Relaxed structures: Pnnm InS(010) on Pnma SnS(100)

1 cell of InS(010) on 1 of SnS(100), with [001] along [010]; the film is strained by +0.2% and −1.4% in the plane and +0.9% along its normal. The learned potential PET-MAD placed the film on the substrate, for up to three pairs of terminations. DFT then relaxed up to 6 Å on each side of the interface, with the rest of the substrate held and the rest of the film rigid, and the same atoms of each slab alone.

The slab of Pnma SnS(100) alone (8 S and 8 Sn atoms), relaxed in r2SCAN+rVV10:
16
Lattice="3.9622 0 0 0 4.4259 0 0 0 33.6" pbc="T T F"
Sn 2.967 3.968 6.927
S 0.986 2.235 7.291
S 2.965 0.009 9.492
Sn 0.98 1.739 9.84
Sn 2.972 2.769 12.538
S 0.991 0.069 12.884
S 2.972 2.282 15.128
Sn 0.991 0.557 15.475
Sn 2.972 3.869 18.12
S 0.991 2.144 18.466
S 2.972 4.356 20.71
Sn 0.991 1.656 21.056
Sn 2.976 2.7 23.738
S 0.995 0.013 24.105
S 2.977 2.216 26.294
Sn 0.996 0.48 26.656
